Relaxed structures: In0.5Ga0.5As0.125Sb0.875/InAs0.1875P0.5Sb0.3125 on GaSb(001)

Each layer is strained to the substrate's lattice, and an alloy is one quasirandom cell.

Bulk In0.5Ga0.5As0.125Sb0.875, strained in its (001) plane (2 As, 8 Ga, 8 In and 14 Sb atoms), relaxed in r2SCAN+rVV10:
32
Lattice="8.6394 0 0 0 8.6394 0 0 0 12.8113" pbc="T T T"
In 0.051 4.46 0.654
In 0.12 8.523 0.75
In 4.285 4.347 0.755
Ga 4.186 8.577 0.834
Sb 6.389 8.621 2.26
Sb 6.516 4.325 2.375
As 2.245 8.516 2.374
Sb 2.14 4.435 2.494
In 2.194 2.029 3.946
In 6.449 2.112 4.039
Ga 2.205 6.611 3.963
In 6.445 6.516 4.053
Sb 0.124 6.6 5.57
Sb 0.026 2.038 5.683
Sb 4.202 6.503 5.687
Sb 4.295 2.157 5.81
In 0.044 4.353 7.221
Ga 4.263 4.381 7.275
Ga 0.042 8.598 7.253
Ga 4.289 8.595 7.283
Sb 6.501 8.528 8.729
Sb 6.399 4.439 8.836
Sb 2.148 8.617 8.836
Sb 2.23 4.338 8.941
Ga 2.191 2.124 10.361
In 6.436 2.116 10.389
Ga 2.092 6.512 10.442
Ga 6.546 6.535 10.449
As 0.013 6.518 11.818
Sb 0.111 2.148 11.929
Sb 4.304 6.586 11.927
Sb 4.192 2.029 12.046

A superlattice of the two layers (7 As, 10 Ga, 38 In, 14 P and 27 Sb atoms), relaxed in r2SCAN:
96
Lattice="8.6394 0 0 0 8.6394 0 0 0 37.5938" pbc="T T T"
In 4.296 4.336 0.652
Ga 4.227 8.612 0.684
In 0.03 4.176 0.79
In 0.112 0.101 0.868
Sb 6.338 0.016 2.271
As 2.326 8.583 2.333
Sb 6.442 4.281 2.405
Sb 2.209 4.387 2.483
Ga 2.226 6.627 3.888
In 2.277 2.027 3.983
In 6.457 6.518 4.02
In 6.367 2.101 4.093
Sb 0.148 6.599 5.525
Sb 0.028 2.034 5.634
Sb 4.207 6.509 5.658
Sb 4.287 2.16 5.914
In 0.051 4.346 7.189
Ga 0.049 8.601 7.221
Ga 4.262 4.419 7.301
Ga 4.29 8.566 7.307
Sb 6.516 8.523 8.725
Sb 6.414 4.448 8.833
Sb 2.14 8.61 8.835
Sb 2.219 4.343 8.946
Ga 2.192 2.119 10.365
In 6.434 2.116 10.387
Ga 2.085 6.515 10.445
Ga 6.552 6.538 10.452
As 0.014 6.523 11.812
Sb 0.111 2.146 11.93
Sb 4.301 6.593 11.934
Sb 4.191 2.019 12.059
In 0.059 4.471 13.449
In 4.275 4.349 13.569
In 0.112 8.515 13.559
Ga 4.185 8.571 13.685
Sb 6.411 8.604 15.1
Sb 6.526 4.34 15.158
As 2.212 8.499 15.213
Sb 2.127 4.455 15.308
In 2.133 2.041 16.739
In 6.531 2.137 16.822
Ga 2.184 6.602 16.836
In 6.469 6.489 16.892
Sb 4.31 2.161 18.459
Sb 0.107 6.525 18.475
Sb 4.221 6.505 18.501
Sb 0.033 2.128 18.567
In 4.339 0.042 20.223
In 4.299 4.302 20.213
In 0.032 4.355 20.241
In 8.619 8.613 20.306
P 6.464 4.326 21.642
P 6.447 0.011 21.681
P 2.186 4.304 21.682
As 2.191 0.017 21.767
In 6.471 2.167 23.114
In 6.366 6.488 23.074
In 2.169 2.242 23.212
In 2.293 6.398 23.15
P 4.347 2.183 24.591
P 8.613 2.192 24.58
P 4.352 6.458 24.661
Sb 8.626 6.469 24.691
In 4.271 0.033 26.032
In 4.431 4.284 26.087
In 0.089 0.193 26.163
In 8.49 4.144 26.217
Sb 6.462 0.047 27.747
As 2.211 0.127 27.716
P 6.427 4.198 27.71
Sb 2.175 4.269 27.729
In 6.48 6.287 29.152
In 2.148 6.611 29.211
In 6.417 2.275 29.425
In 2.216 2.114 29.488
P 4.34 2.191 30.926
As 8.613 2.196 30.938
Sb 8.609 6.441 30.923
Sb 4.339 6.455 30.903
In 4.402 0.148 32.43
In 8.535 0.088 32.505
In 4.306 4.174 32.525
In 0.002 4.228 32.632
As 2.18 0.052 33.866
P 6.435 0.07 33.978
P 2.204 4.238 33.998
P 6.421 4.248 34.025
In 2.294 6.464 35.29
In 6.321 6.507 35.322
In 2.18 2.139 35.483
In 6.441 2.123 35.536
Sb 0.004 6.48 36.845
P 0.025 2.122 36.894
P 4.286 6.584 36.897
P 4.275 2.04 36.98
